Relaxed structures from a DFT study of interstitial O in a stack of amorphous Al2O3 between Pt(111) electrodes

They can include metastable forms and reference structures, such as a clean host or a free molecule. Learned potentials proposed many of the starting structures, and made any amorphous part.

A periodic cell (Al58O88Pt75), relaxed in r2SCAN:
221
Lattice="10.0476 0 0 0.3865 10.0402 0 0.6893 0.0438 27.5804" pbc="T T T"
Pt 5.134 0.328 -0.001
Pt 1.4 4.388 0.037
Pt 2.802 9.765 0.024
Pt 7.94 1.05 0.104
Pt 0.551 1.687 0.123
Pt 5.956 2.921 0.079
Pt 6.743 5.73 0.081
Pt 2.056 7.162 0.147
Pt 10.219 9.127 0.052
Pt 4.064 4.968 0.208
Pt 4.719 7.736 0.175
Pt 3.203 2.306 0.255
Pt 7.502 2.67 2.332
Pt 10.215 3.385 2.265
Pt 8.226 5.347 2.256
Pt 6.251 7.345 2.329
Pt 8.939 8.027 2.274
Pt 7 10.025 2.271
Pt 9.391 0.65 2.409
Pt 4.784 1.991 2.449
Pt 5.515 4.642 2.352
Pt 0.865 6.033 2.379
Pt 3.545 6.666 2.433
Pt 4.318 9.374 2.427
Pt 2.038 1.3 2.503
Pt 2.816 3.962 2.528
Pt 1.617 8.702 2.455
Pt 7.779 6.884 4.514
Pt 6.307 1.535 4.648
Pt 9.052 2.249 4.584
Pt 7.04 4.187 4.577
Pt 9.733 4.895 4.566
Pt 5.084 6.244 4.607
Pt 10.45 7.591 4.632
Pt 5.89 8.934 4.604
Pt 8.58 9.592 4.557
Pt 0.874 0.235 4.715
Pt 4.353 3.538 4.736
Pt 2.368 5.621 4.674
Pt 3.146 8.274 4.708
Pt 3.568 0.888 4.756
Pt 1.668 2.918 4.778
Pt 7.851 1.113 6.848
Pt 8.616 3.746 6.812
Pt 6.623 5.787 6.755
Pt 9.306 6.483 6.813
Pt 7.429 8.515 6.798
Pt 5.884 3.083 6.922
Pt 1.225 4.518 6.938
Pt 3.905 5.155 6.872
Pt 4.731 7.85 6.876
Pt 10.138 9.194 6.883
Pt 5.115 0.455 6.973
Pt 0.545 1.817 7.006
Pt 1.936 7.186 6.954
Pt 3.211 2.414 7.147
Pt 2.761 9.819 7.073
Pt 8.159 5.345 9.016
Pt 6.288 7.338 9.044
Pt 5.478 4.703 9.095
Pt 3.557 6.769 9.127
Pt 8.956 8.141 9.06
Pt 6.658 0.058 9.243
Pt 9.297 0.781 9.188
Pt 7.379 2.702 9.199
Pt 10.039 3.414 9.24
Pt 2.753 4.135 9.234
Pt 0.794 6.133 9.213
Pt 4.323 9.442 9.248
Pt 1.616 8.894 9.347
Pt 4.704 2.089 9.456
Pt 1.987 1.539 9.551
O 6.593 7.256 11.079
Al 3.544 5.529 11.273
O 10.289 6.128 11.345
Al 6.46 8.974 11.337
Al 9.274 4.659 11.357
O 1.272 8.897 11.404
O 4.973 2.189 11.552
O 2.103 1.465 11.655
O 7.569 4.653 11.94
O 4.826 9.388 11.902
O 5.13 4.987 11.971
Al 6.399 3.248 12.1
Al 1.301 7.278 12.113
O 2.724 4.265 12.235
O 3.04 7.017 12.172
O 7.702 2.047 12.449
O 10.046 3.493 12.412
Al 6.549 6.154 12.439
Al 1.032 0.256 12.549
Al 3.919 1.025 12.556
O 7.596 9.153 12.67
Al 1.62 3.2 13.146
Al 4.042 8.219 13.133
Al 4.182 4.055 13.278
O 9.895 9.772 13.333
Al 7.114 0.7 13.435
O 5.46 7.159 13.504
Al 8.907 8.154 13.539
O 3.027 9.918 13.49
Al 9.029 2.573 13.59
O 8.02 6.558 13.573
O 5.731 3.373 13.815
O 0.667 7.421 13.774
O 5.44 0.825 13.901
O 0.762 1.712 13.95
O 3.332 2.363 13.892
O 3.879 5.207 14.524
O 8.772 3.883 14.741
O 8.122 1.369 14.815
O 1.45 4.118 14.753
O 3.453 7.798 14.854
Al 2.229 0.92 15.034
Al 7.981 5.44 14.954
Al 5.073 2.172 15.066
Al 1.735 7.96 15.113
Al 9.389 0.081 15.155
Al 4.933 6.65 15.185
O 8.63 8.696 15.227
O 1.422 9.634 15.48
O 6.379 5.486 15.703
Al 2.834 4.621 15.826
O 3.946 0.851 15.967
Al 10.156 4.199 15.974
O 9.247 5.802 16.14
O 5.871 8.096 16.096
O 6.317 2.743 16.434
O 4.022 3.356 16.439
Al 7.496 8.663 16.544
O 1.801 1.68 16.719
O 1.416 7.28 16.742
Al 7.886 1.984 16.827
O 4.053 5.906 16.765
Al 5 9.489 16.841
O 9.074 0.543 16.884
Al 5.504 4.435 16.863
O 1.546 4.549 17.108
O 9.434 2.99 17.162
Al 9.851 6.832 17.388
O 6.707 10.019 17.41
Al 3.34 2.044 17.515
Al 10.364 1.481 17.574
Al 2.979 7.004 17.596
O 3.729 8.598 17.729
O 8.566 8.022 17.811
O 4.248 0.701 18.522
O 5.79 4.853 18.605
O 7.578 1.965 18.694
O 10.002 5.868 18.816
Al 1.515 4.614 18.864
Al 6.102 0.967 19.021
O 2.88 2.944 19.011
O 2.579 6.074 19.033
O 10.352 1.217 19.312
Al 3.866 9.232 19.438
Al 8.091 8.436 19.483
Al 9.054 2.54 19.819
Al 5.742 6.28 19.804
O 7.425 6.83 19.843
Al 6.298 3.765 19.948
O 4.544 7.549 19.947
O 2.147 8.703 19.904
O 10.544 3.756 20.099
O 8.021 4.028 20.113
Al 8.84 5.595 20.102
O 5.377 2.301 20.161
O 6.975 9.706 20.179
O 9.367 9.105 20.428
Al 3.58 2.1 20.455
Al 2.751 7.022 20.532
Al 10.919 9.867 20.467
O 3.532 0.292 20.927
O 5.717 5.051 21.126
O 8.577 1.624 21.277
O 2.183 5.576 21.467
Al 7.687 0.088 21.639
O 9.451 6.15 21.572
Al 1.215 4.065 21.722
O 2.627 2.836 21.766
O 1.073 0.108 22.151
O 3.12 7.7 22.171
Al 3.103 9.442 22.273
O 9.925 3.442 22.768
O 8.571 8.859 22.822
Al 8.423 2.396 22.895
Al 6.066 5.214 22.866
Al 8.805 7.044 22.861
O 6.971 1.149 23.091
Al 2.799 6.112 23.075
O 7.034 6.713 23.213
O 7.321 3.946 23.344
Al 3.024 2.946 23.517
O 4.5 5.639 23.645
O 4.658 2.68 23.664
O 2.026 4.478 23.672
Al 1.009 0.547 23.972
O 9.291 1.207 24.033
O 3.252 9.875 23.976
O 9.738 6.651 24.251
Al 5.897 1.774 24.398
O 1.698 2.142 24.441
Al 10.673 3.587 24.372
Al 8.984 9.625 24.387
O 2.465 6.927 24.658
O 10.693 9.15 24.801
Al 6.819 7.357 24.886
Al 7.678 4.209 25.098
O 5.088 7.788 25.164
Al 4.006 6.312 25.313
Al 10.908 7.415 25.252
Al 4.321 9.459 25.336
O 5.338 0.448 25.4
O 7.905 8.646 25.397
O 9.368 3.9 25.455
O 6.748 2.815 25.591
O 7.01 5.751 25.599
O 3.57 4.782 26.108
Pt 10.185 6.522 27.528
Pt 8.204 8.493 27.53
Pt 9.464 3.814 27.565

A periodic cell (Al58O87Pt75), relaxed in r2SCAN:
220
Lattice="10.0476 0 0 0.3865 10.0402 0 0.6893 0.0438 27.5804" pbc="T T T"
Pt 5.095 0.448 0.012
Pt 8.712 3.866 0.025
Pt 10.201 9.227 0.047
Pt 2.783 9.861 0
Pt 7.885 1.143 0.107
Pt 0.522 1.809 0.132
Pt 3.133 2.505 0.131
Pt 5.834 3.081 0.059
Pt 1.308 4.502 0.092
Pt 6.656 5.809 0.078
Pt 2.042 7.188 0.109
Pt 4.698 7.838 0.162
Pt 6.585 0.009 2.272
Pt 7.442 2.702 2.323
Pt 5.478 4.676 2.289
Pt 8.22 5.372 2.252
Pt 6.243 7.371 2.31
Pt 8.937 8.063 2.264
Pt 9.355 0.677 2.4
Pt 4.726 2.019 2.388
Pt 10.15 3.355 2.387
Pt 2.788 4.013 2.441
Pt 0.833 6.042 2.377
Pt 3.522 6.673 2.404
Pt 1.604 8.723 2.403
Pt 4.28 9.392 2.41
Pt 2.025 1.347 2.46
Pt 7.764 6.897 4.497
Pt 6.26 1.538 4.627
Pt 9.003 2.227 4.617
Pt 7.017 4.2 4.556
Pt 9.711 4.911 4.587
Pt 2.348 5.615 4.645
Pt 5.06 6.254 4.57
Pt 10.44 7.612 4.607
Pt 5.847 8.933 4.595
Pt 8.54 9.59 4.554
Pt 0.848 0.239 4.692
Pt 3.539 0.904 4.723
Pt 4.319 3.559 4.655
Pt 3.114 8.286 4.693
Pt 1.638 2.911 4.773
Pt 6.582 5.799 6.732
Pt 7.809 1.119 6.837
Pt 8.561 3.758 6.806
Pt 3.875 5.15 6.839
Pt 9.272 6.498 6.798
Pt 7.384 8.52 6.793
Pt 5.836 3.091 6.883
Pt 1.189 4.517 6.919
Pt 1.905 7.182 6.933
Pt 4.687 7.845 6.868
Pt 10.11 9.202 6.869
Pt 5.077 0.453 6.962
Pt 0.524 1.816 7.023
Pt 3.193 2.419 7.125
Pt 2.735 9.822 7.058
Pt 8.105 5.347 9.002
Pt 6.242 7.341 9.037
Pt 8.921 8.141 9.046
Pt 5.425 4.694 9.07
Pt 3.514 6.76 9.117
Pt 6.613 0.052 9.244
Pt 9.245 0.779 9.173
Pt 7.319 2.699 9.183
Pt 9.983 3.422 9.227
Pt 2.703 4.128 9.211
Pt 0.749 6.13 9.194
Pt 4.278 9.442 9.24
Pt 1.579 8.887 9.336
Pt 4.645 2.077 9.456
Pt 1.918 1.537 9.556
O 6.572 7.22 11.075
Al 3.537 5.473 11.262
O 10.268 6.102 11.338
Al 6.458 8.938 11.334
Al 9.263 4.625 11.357
O 1.278 8.86 11.395
O 4.952 2.154 11.557
O 2.069 1.46 11.674
O 7.558 4.613 11.937
O 4.827 9.347 11.912
O 5.121 4.943 11.976
Al 6.382 3.211 12.099
Al 1.302 7.237 12.101
O 2.72 4.221 12.246
O 3.043 6.968 12.164
O 10.033 3.456 12.412
Al 6.539 6.115 12.433
Al 1.028 0.213 12.546
O 7.685 2.006 12.45
Al 3.926 0.98 12.573
O 7.589 9.109 12.676
Al 1.612 3.131 13.125
Al 4.046 8.168 13.133
Al 4.173 4.02 13.291
O 9.895 9.72 13.322
Al 7.1 0.657 13.436
O 5.458 7.106 13.518
Al 8.911 8.106 13.535
O 3.024 9.876 13.484
Al 9.016 2.529 13.583
O 8.01 6.515 13.57
O 5.72 3.332 13.824
O 0.677 7.374 13.768
O 5.429 0.786 13.91
O 3.321 2.304 13.915
O 0.736 1.661 13.958
O 3.87 5.163 14.546
O 8.75 3.834 14.737
O 8.109 1.314 14.814
O 1.445 4.054 14.753
Al 7.954 5.391 14.946
O 3.462 7.753 14.858
Al 2.239 0.879 15.035
Al 9.41 0.048 15.138
Al 5.072 2.131 15.084
Al 1.746 7.915 15.106
Al 4.927 6.605 15.204
O 8.659 8.642 15.229
O 1.438 9.586 15.472
O 6.366 5.44 15.732
Al 2.825 4.553 15.835
Al 10.139 4.156 15.95
O 3.962 0.788 16.003
O 9.241 5.771 16.102
O 5.878 8.054 16.124
O 6.317 2.701 16.455
O 4.016 3.297 16.452
Al 7.507 8.633 16.526
O 1.818 1.641 16.712
O 1.416 7.245 16.745
Al 7.885 1.916 16.821
O 4.035 5.846 16.797
O 9.111 0.512 16.866
Al 5.483 4.386 16.893
Al 5.024 9.44 16.907
O 1.527 4.525 17.105
O 9.43 2.959 17.16
Al 9.824 6.838 17.32
O 6.77 10.003 17.39
Al 3.37 1.944 17.528
Al 10.384 1.461 17.569
Al 2.961 6.942 17.627
O 8.582 8.019 17.802
O 3.764 8.495 17.786
O 4.331 0.545 18.534
O 7.608 1.898 18.694
O 5.736 4.797 18.652
O 9.905 5.849 18.75
Al 1.323 4.733 18.815
Al 6.134 0.911 19.032
O 2.972 2.723 19.051
O 2.502 6.053 19.089
O 10.346 1.186 19.307
Al 8.105 8.424 19.471
Al 3.883 9.15 19.488
Al 9.043 2.5 19.774
Al 5.698 6.228 19.846
O 7.354 6.835 19.761
O 2.156 8.674 19.939
Al 6.297 3.723 19.985
O 10.557 3.692 20.011
Al 8.727 5.612 20.035
O 8.027 4.001 20.065
O 4.481 7.462 20.089
O 5.444 2.225 20.205
O 7.009 9.674 20.216
O 9.391 9.115 20.404
Al 3.655 2.018 20.519
Al 0.911 9.862 20.468
Al 2.69 6.958 20.632
O 3.58 0.214 20.974
O 5.811 5.023 21.179
O 8.582 1.653 21.299
O 9.398 6.233 21.433
Al 7.787 0.061 21.621
Al 1.276 3.935 21.587
O 1.993 5.555 21.558
O 2.728 2.88 21.783
O 1.103 0.16 22.152
O 2.874 7.664 22.28
Al 3.088 9.401 22.299
O 10.083 3.47 22.759
Al 9.006 7.118 22.803
O 8.756 8.893 22.816
Al 8.569 2.427 22.918
Al 6.272 5.192 22.901
Al 2.059 6.274 23.246
O 7.284 6.701 23.229
O 7.184 1.023 23.286
O 7.493 3.902 23.355
O 4.76 2.512 23.532
Al 3.182 3.066 23.532
O 2.167 4.536 23.909
O 4.874 5.398 23.894
O 10.403 6.754 23.857
Al 1.124 0.586 24.002
O 3.288 9.833 23.991
O 9.464 1.34 24.082
Al 5.979 1.754 24.429
O 1.88 2.154 24.428
Al 0.753 3.535 24.407
Al 8.989 9.804 24.352
O 2.643 6.964 24.843
O 10.719 9.245 24.839
Al 6.928 7.388 24.856
Al 7.78 4.202 25.129
O 5.217 7.84 25.053
Al 4.236 6.284 25.249
O 8.039 8.659 25.345
Al 4.385 9.443 25.334
O 9.481 3.948 25.446
Al 1.014 7.564 25.356
O 5.378 0.474 25.457
O 6.772 2.86 25.593
O 7.29 5.822 25.596
Pt 4.576 5.233 27.497
Pt 10.153 6.612 27.491
Pt 8.184 8.577 27.521
